Relaxed point defects in Ir3Si5 (P21/c)

Each is one defect in a periodic cell, named by the atoms that it adds and removes. Nearby atoms may have rearranged, and its site needn't be the most stable one. Unless it was free, the lattice is the bulk crystal's, which may come from another functional.

One interstitial Ga atom (GaIr48Si80, charge +3), loosely relaxed in r2SCAN:
129
Lattice="-5.1598 0 10.3474 -12.8536 0 0.0011 0 -14.2235 0" pbc="T T T"
Ir -1.523 -9.456 0.067
Ir -7.951 -9.442 0.064
Si -4.205 -0.885 0.083
Si -10.701 -0.833 0.083
Ga -9.095 -3.526 0.339
Si -0.834 -4.867 0.708
Si -8.473 -7.265 0.782
Si -2.034 -7.27 0.782
Si -7.09 -4.986 0.784
Si -13.019 -12.082 0.94
Si -6.571 -12.074 0.944
Ir -4.24 -12.824 1.146
Ir -4.17 -8.452 1.07
Ir -10.6 -8.43 1.069
Si -1.454 -1.596 1.121
Ir -10.68 -12.811 1.157
Si -7.778 -1.449 1.172
Ir -12.031 -2.363 1.378
Ir -5.592 -2.361 1.371
Si -3.194 -10.653 1.49
Si -9.627 -10.636 1.494
Si -11.607 -6.325 1.694
Si -5.109 -6.338 1.718
Si -12.872 -8.681 1.78
Si -6.441 -8.679 1.78
Si -3.865 -3.988 2.003
Si -12.253 -0.165 2.132
Si -5.783 -0.148 2.142
Ir -1.686 -13.603 2.35
Si -10.456 -4.022 2.291
Ir -8.11 -13.586 2.362
Ir -8.022 -3.566 2.532
Ir -1.578 -3.581 2.527
Ir -13.855 -10.704 2.655
Ir -7.428 -10.697 2.651
Ir -13.736 -6.495 2.807
Ir -7.312 -6.476 2.802
Si -9.599 -7.29 3.052
Si -3.166 -7.305 3.055
Si -11.564 -11.097 3.18
Si -5.137 -11.094 3.185
Si -8.981 -1.514 3.422
Si -2.563 -1.537 3.382
Si -10.27 -13.4 3.47
Si -3.823 -13.399 3.472
Si -12.312 -3.52 3.749
Si -5.799 -3.525 3.694
Ir -9.835 -9.474 3.8
Ir -3.405 -9.485 3.801
Ir -11.184 -5.704 4.025
Ir -4.765 -5.719 4.01
Si -13.974 -8.737 4.054
Si -7.55 -8.727 4.054
Ir -11.256 -1.328 4.103
Ir -4.834 -1.32 4.094
Si -8.817 -5.001 4.246
Si -2.44 -5.01 4.183
Si -13.393 -0.125 4.386
Si -6.956 -0.132 4.394
Si -14.607 -11.971 4.482
Si -8.184 -11.967 4.481
Si -11.212 -8.014 5.095
Si -4.788 -8.018 5.084
Ir -13.914 -2.315 5.111
Ir -7.483 -2.338 5.098
Ir -10.539 -11.883 5.244
Ir -4.107 -11.884 5.245
Si -13.224 -6.256 5.234
Si -6.78 -6.226 5.27
Si -9.826 -2.236 5.883
Si -3.427 -2.219 5.852
Si -11.051 -14.073 5.963
Si -4.625 -14.069 5.962
Si -15.59 -9.246 6.12
Si -9.159 -9.246 6.122
Ir -6.759 -12.893 6.248
Ir -13.185 -12.896 6.256
Ir -13.254 -8.504 6.329
Ir -6.822 -8.505 6.325
Si -10.444 -5.524 6.301
Si -4.052 -5.524 6.28
Ir -14.608 -4.762 6.48
Ir -8.175 -4.747 6.541
Si -12.211 -10.691 6.668
Si -5.783 -10.688 6.666
Si -14.175 -0.791 6.897
Si -7.753 -0.796 6.876
Si -15.458 -12.662 6.959
Si -9.032 -12.663 6.954
Si -12.81 -3.158 7.061
Si -6.487 -3.103 7.176
Si -14.823 -6.937 7.294
Si -8.394 -6.941 7.298
Ir -10.696 -7.726 7.531
Ir -4.258 -7.715 7.532
Ir -10.579 -3.535 7.697
Ir -4.193 -3.524 7.664
Ir -16.436 -10.628 7.825
Ir -10.015 -10.633 7.824
Ir -16.328 -0.627 8.001
Ir -9.901 -0.628 7.99
Si -12.19 -14.056 8.234
Si -5.766 -14.046 8.223
Si -14.144 -10.236 8.351
Si -7.72 -10.239 8.354
Si -14.873 -3.524 8.496
Si -12.839 -7.914 8.645
Si -6.409 -7.927 8.643
Si -11.54 -5.567 8.573
Si -5.135 -5.559 8.573
Si -8.373 -3.587 8.861
Ir -12.419 -11.864 8.977
Ir -5.989 -11.854 8.967
Si -16.567 -12.6 9.225
Si -10.131 -12.612 9.222
Ir -13.777 -1.428 9.23
Ir -7.336 -1.405 9.188
Ir -13.83 -5.757 9.28
Ir -7.397 -5.788 9.279
Si -11.402 -2.129 9.393
Si -5.012 -2.141 9.405
Si -17.187 -9.357 9.647
Si -10.758 -9.362 9.647
Si -15.966 -6.958 9.563
Si -9.52 -6.986 9.555
Si -13.809 -13.305 10.27
Si -7.366 -13.327 10.253
Ir -16.487 -4.757 10.296
Ir -10.018 -4.788 10.287

One interstitial Ga atom (GaIr48Si80, charge +1), loosely relaxed in r2SCAN:
129
Lattice="-5.1598 0 10.3474 -12.8536 0 0.0011 0 -14.2235 0" pbc="T T T"
Si -10.633 -0.898 0.028
Si -4.212 -0.91 0.038
Ir -1.518 -9.457 0.063
Ir -7.991 -9.359 0.078
Si -2.055 -7.252 0.749
Si -0.805 -4.86 0.653
Si -7.236 -4.837 0.656
Si -8.47 -7.185 0.78
Si -13.025 -12.1 0.925
Ir -4.179 -8.443 1.048
Ir -10.638 -12.85 1.078
Ir -4.179 -12.872 1.135
Si -6.474 -12.159 1.103
Ir -10.602 -8.436 1.062
Si -7.881 -1.613 1.076
Si -1.446 -1.627 1.069
Ir -12.02 -2.375 1.311
Ir -5.607 -2.378 1.315
Si -9.512 -10.655 1.369
Si -3.218 -10.649 1.457
Si -12.874 -8.623 1.734
Si -11.579 -6.294 1.678
Si -5.178 -6.292 1.676
Si -6.455 -8.619 1.764
Si -10.29 -3.983 1.966
Si -3.868 -3.984 1.951
Si -12.23 -0.189 2.06
Si -5.814 -0.21 2.094
Ir -1.679 -13.613 2.297
Ir -8.106 -13.613 2.37
Ir -7.999 -3.584 2.489
Ir -1.576 -3.596 2.474
Ir -7.412 -10.679 2.648
Ir -13.895 -10.659 2.667
Ga -11.407 -11.054 2.795
Ir -13.748 -6.476 2.777
Ir -7.305 -6.462 2.813
Si -9.593 -7.275 3.028
Si -3.22 -7.258 2.998
Si -5.153 -11.057 3.201
Si -3.877 -13.453 3.424
Si -10.263 -13.435 3.43
Si -8.965 -1.561 3.365
Si -2.556 -1.579 3.352
Si -12.231 -3.539 3.632
Si -5.804 -3.535 3.646
Ir -3.43 -9.459 3.78
Ir -9.753 -9.443 3.836
Si -7.515 -8.684 4.043
Si -14.081 -8.574 3.968
Ir -11.175 -5.702 3.989
Ir -4.752 -5.705 4.003
Ir -11.231 -1.357 4.054
Ir -4.826 -1.338 4.075
Si -8.837 -4.968 4.206
Si -2.417 -4.96 4.206
Si -14.768 -12.147 4.326
Si -13.375 -0.215 4.278
Si -6.96 -0.15 4.376
Si -8.215 -11.945 4.453
Si -12.751 -10.728 4.81
Si -11.136 -7.961 5.071
Si -4.786 -7.981 5.077
Ir -13.902 -2.37 5.068
Ir -7.468 -2.341 5.082
Ir -10.582 -11.892 5.178
Ir -4.136 -11.894 5.208
Si -13.195 -6.216 5.221
Si -6.786 -6.204 5.25
Si -9.825 -2.248 5.841
Si -3.393 -2.245 5.845
Si -11.081 -14.094 5.896
Si -4.637 -14.085 5.933
Ir -13.198 -12.899 6.039
Si -15.606 -9.263 6.099
Si -9.13 -9.241 6.128
Ir -6.771 -12.886 6.215
Ir -13.227 -8.582 6.206
Ir -6.802 -8.502 6.323
Si -10.454 -5.491 6.271
Si -4.009 -5.511 6.273
Ir -14.577 -4.776 6.52
Ir -8.173 -4.742 6.526
Si -5.775 -10.691 6.658
Si -14.155 -0.788 6.807
Si -7.773 -0.795 6.843
Si -15.432 -12.677 6.914
Si -9.058 -12.641 6.887
Si -12.263 -10.797 7.047
Si -12.874 -3.109 7.142
Si -6.443 -3.119 7.144
Si -14.796 -6.975 7.264
Si -8.397 -6.936 7.275
Ir -10.701 -7.732 7.492
Ir -4.24 -7.745 7.518
Ir -10.582 -3.512 7.668
Ir -4.139 -3.53 7.661
Ir -16.407 -10.656 7.811
Ir -9.987 -10.62 7.822
Ir -16.318 -0.622 7.938
Ir -9.934 -0.577 7.936
Si -5.765 -14.048 8.179
Si -12.258 -13.863 8.167
Si -7.696 -10.233 8.343
Si -14.166 -10.283 8.487
Si -11.556 -5.555 8.533
Si -5.118 -5.562 8.54
Si -12.849 -7.907 8.587
Si -6.396 -7.918 8.629
Si -14.794 -3.566 8.816
Si -8.384 -3.584 8.823
Ir -5.968 -11.855 8.958
Ir -13.759 -1.36 9.139
Ir -7.338 -1.402 9.144
Si -16.555 -12.654 9.18
Si -10.072 -12.643 9.217
Ir -13.825 -5.763 9.238
Ir -7.399 -5.79 9.244
Ir -12.272 -11.77 9.265
Si -11.438 -2.074 9.333
Si -4.995 -2.132 9.347
Si -15.945 -6.968 9.541
Si -9.549 -6.976 9.527
Si -17.174 -9.359 9.624
Si -10.795 -9.396 9.669
Si -7.354 -13.346 10.201
Ir -16.464 -4.778 10.246
Ir -10.046 -4.784 10.246
Si -13.723 -13.335 10.291

One interstitial Ga atom (GaIr48Si80, charge +2, atomic moments summing to 0.8 μB), loosely relaxed in r2SCAN:
129
Lattice="-5.1598 0 10.3474 -12.8536 0 0.0011 0 -14.2235 0" pbc="T T T"
Ir -7.951 -9.453 0.07
Ir -1.526 -9.457 0.064
Si -4.208 -0.886 0.079
Si -10.698 -0.832 0.085
Ga -9.115 -3.525 0.333
Si -0.834 -4.869 0.703
Si -8.477 -7.285 0.816
Si -2.041 -7.271 0.775
Si -7.102 -5.001 0.798
Si -13.016 -12.079 0.938
Si -6.571 -12.074 0.945
Ir -4.238 -12.825 1.146
Ir -4.174 -8.452 1.069
Ir -10.612 -8.443 1.077
Si -1.449 -1.592 1.117
Ir -10.677 -12.807 1.155
Si -7.781 -1.452 1.175
Ir -12.028 -2.358 1.378
Ir -5.594 -2.362 1.368
Si -3.195 -10.652 1.491
Si -9.623 -10.638 1.501
Si -11.608 -6.333 1.698
Si -5.123 -6.34 1.717
Si -12.879 -8.681 1.778
Si -6.445 -8.681 1.785
Si -3.866 -3.981 1.994
Si -12.249 -0.159 2.128
Si -5.781 -0.151 2.143
Ir -1.684 -13.594 2.343
Si -10.459 -4.022 2.297
Ir -8.104 -13.584 2.366
Ir -8.024 -3.568 2.533
Ir -1.577 -3.577 2.515
Ir -13.855 -10.702 2.653
Ir -7.425 -10.701 2.659
Ir -13.742 -6.5 2.794
Ir -7.316 -6.488 2.826
Si -9.606 -7.297 3.062
Si -3.175 -7.31 3.051
Si -11.561 -11.095 3.179
Si -5.134 -11.096 3.187
Si -8.978 -1.511 3.422
Si -2.553 -1.527 3.381
Si -10.267 -13.395 3.469
Si -3.82 -13.403 3.47
Si -5.802 -3.528 3.691
Ir -9.833 -9.478 3.815
Ir -3.401 -9.487 3.809
Si -12.312 -3.517 3.755
Ir -11.189 -5.705 4.027
Ir -4.785 -5.729 4.005
Si -13.973 -8.735 4.058
Si -7.549 -8.733 4.063
Si -2.47 -5.024 4.132
Ir -11.249 -1.316 4.095
Ir -4.828 -1.325 4.094
Si -8.82 -5.004 4.25
Si -13.386 -0.104 4.38
Si -6.951 -0.137 4.396
Si -14.609 -11.964 4.482
Si -8.184 -11.971 4.486
Si -11.212 -8.011 5.1
Si -4.788 -8.019 5.09
Ir -13.893 -2.284 5.092
Ir -7.483 -2.341 5.1
Ir -10.538 -11.882 5.246
Ir -4.108 -11.889 5.244
Si -13.245 -6.254 5.215
Si -6.785 -6.23 5.281
Si -3.399 -2.236 5.844
Si -9.83 -2.232 5.882
Si -11.056 -14.07 5.96
Si -4.617 -14.077 5.963
Si -15.583 -9.224 6.133
Si -9.158 -9.247 6.129
Ir -13.185 -12.881 6.252
Ir -6.757 -12.898 6.25
Ir -13.251 -8.495 6.334
Ir -6.821 -8.51 6.333
Si -10.451 -5.527 6.305
Si -4.067 -5.529 6.277
Ir -14.66 -4.749 6.376
Ir -8.178 -4.747 6.546
Si -12.21 -10.683 6.671
Si -5.779 -10.692 6.667
Si -14.162 -0.788 6.899
Si -7.751 -0.801 6.877
Si -15.455 -12.661 6.958
Si -9.031 -12.666 6.954
Si -12.827 -3.163 7.038
Si -6.474 -3.11 7.173
Si -14.803 -6.886 7.307
Si -8.396 -6.943 7.302
Ir -10.692 -7.73 7.532
Ir -4.25 -7.71 7.538
Ir -10.589 -3.535 7.69
Ir -4.175 -3.519 7.667
Ir -16.434 -10.626 7.823
Ir -10.013 -10.636 7.826
Ir -16.32 -0.622 8.002
Ir -9.903 -0.627 7.988
Si -12.196 -14.057 8.228
Si -5.76 -14.049 8.223
Si -14.139 -10.228 8.35
Si -7.717 -10.235 8.349
Si -14.808 -3.564 8.465
Si -6.402 -7.922 8.644
Si -11.558 -5.565 8.575
Si -5.127 -5.552 8.578
Si -12.843 -7.909 8.655
Si -8.379 -3.585 8.856
Ir -12.416 -11.862 8.978
Ir -5.987 -11.855 8.966
Si -16.562 -12.599 9.223
Si -10.133 -12.616 9.222
Ir -13.775 -1.398 9.248
Ir -7.335 -1.405 9.188
Ir -13.819 -5.791 9.346
Ir -7.4 -5.787 9.275
Si -11.41 -2.128 9.389
Si -5.002 -2.145 9.401
Si -17.186 -9.354 9.646
Si -10.763 -9.362 9.646
Si -15.951 -6.96 9.575
Si -9.527 -6.982 9.555
Si -13.807 -13.302 10.27
Si -7.365 -13.328 10.25
Ir -16.5 -4.771 10.312
Ir -10.024 -4.787 10.289
